Relaxed structures: Pm-3m ScPd3(111) on Pm-3m VIr3(111)

1 cell of ScPd3(111) on 1 of VIr3(111), with [01-1] along [10-1]; the film is strained by −4.2% and −4.2% in the plane and +3.2% along its normal. The learned potential PET-MAD placed the film on the substrate, for up to three pairs of terminations. DFT then relaxed up to 6 Å on each side of the interface, with the rest of the substrate held and the rest of the film rigid, and the same atoms of each slab alone.

The interface (18 Ir, 18 Pd, 6 Sc and 6 V atoms), relaxed in r2SCAN+rVV10:
48
Lattice="5.3735 0 0 -2.6868 4.6536 0 0 0 38.4" pbc="T T F"
V 2.688 1.549 6.811
Ir 0.002 1.585 6.751
Ir -1.313 3.859 6.752
Ir 1.316 3.86 6.751
V -0.003 3.103 8.791
Ir 1.338 0.774 8.886
Ir 4.033 0.774 8.883
Ir 2.687 3.108 8.885
Ir 2.688 0.005 11.08
Ir 1.345 2.324 11.081
Ir 4.027 2.327 11.08
V -2.682 4.653 11.134
V 2.69 1.55 13.232
Ir 0.002 1.548 13.276
Ir -1.34 3.877 13.278
Ir 1.348 3.878 13.276
Ir 1.334 0.773 15.476
Ir 4.035 0.774 15.476
V -0.003 3.105 15.523
Ir 2.685 3.113 15.475
Ir -1.32 2.343 17.618
Ir 1.321 2.341 17.62
V -2.679 4.648 17.627
Ir -0.002 4.626 17.618
Pd 0.008 1.535 19.905
Pd -1.351 3.883 19.901
Pd 1.362 3.88 19.905
Sc 2.695 1.546 20.005
Pd 1.347 0.77 22.268
Pd 4.037 0.771 22.267
Sc 0.005 3.099 22.304
Pd 2.693 3.102 22.268
Pd -1.34 2.325 24.625
Pd 1.347 2.325 24.625
Sc -2.684 4.651 24.625
Pd 0.003 4.651 24.625
Pd 0.003 1.549 26.988
Sc 2.69 1.549 26.988
Pd -1.34 3.876 26.988
Pd 1.347 3.876 26.988
Pd 1.343 0.772 29.331
Pd 4.032 0.774 29.33
Sc 0.002 3.099 29.337
Pd 2.686 3.101 29.331
Pd -1.334 2.33 31.644
Pd 1.335 2.326 31.645
Pd 0.004 4.639 31.643
Sc 2.687 4.651 31.675

The strained slab of Pm-3m ScPd3(111) alone (18 Pd and 6 Sc atoms), relaxed in r2SCAN+rVV10:
24
Lattice="5.3735 0 0 -2.6868 4.6536 0 0 0 25.6" pbc="T T F"
Pd 0.016 1.546 6.922
Pd -1.33 3.867 6.915
Pd 1.353 3.862 6.923
Sc 2.706 1.537 6.995
Pd 1.353 0.767 9.268
Pd 4.04 0.767 9.269
Sc 0.008 3.095 9.251
Pd 2.696 3.094 9.268
Pd -1.339 2.321 11.618
Pd 1.348 2.321 11.618
Sc -2.682 4.648 11.618
Pd 0.005 4.648 11.618
Pd 0.005 1.545 13.982
Sc 2.691 1.545 13.982
Pd -1.339 3.872 13.982
Pd 1.348 3.872 13.982
Pd 1.345 0.769 16.324
Pd 4.033 0.77 16.324
Sc 0.004 3.096 16.331
Pd 2.688 3.098 16.325
Pd -1.332 2.326 18.637
Pd 1.337 2.322 18.638
Pd 0.006 4.636 18.637
Sc 2.689 4.647 18.669
